Relaxed surfaces of BaInCl (R-3m)

Miller indices refer to the conventional cell with roughly a = 5.0 Å, c = 26.9 Å. A slab's termination, or an adsorbate's site, needn't be the most stable one. Unless it was free, the lattice is the bulk crystal's, which may come from another functional.

A (0001) slab (4 Ba, 4 Cl and 4 In atoms), relaxed in r2SCAN+rVV10:
12
Lattice="4.9141 0 0 -2.457 4.2557 0 0 0 33.2972" pbc="T T F"
Cl 0 0 7.845
Ba 0 2.837 9.143
In 2.457 1.419 11.627
In 0 0 11.92
Ba 0 2.837 14.401
Cl 2.457 1.419 15.644
Cl 0 2.837 17.653
Ba 2.457 1.419 18.896
In 0 0 21.377
In 0 2.837 21.67
Ba 2.457 1.419 24.154
Cl 0 0 25.452
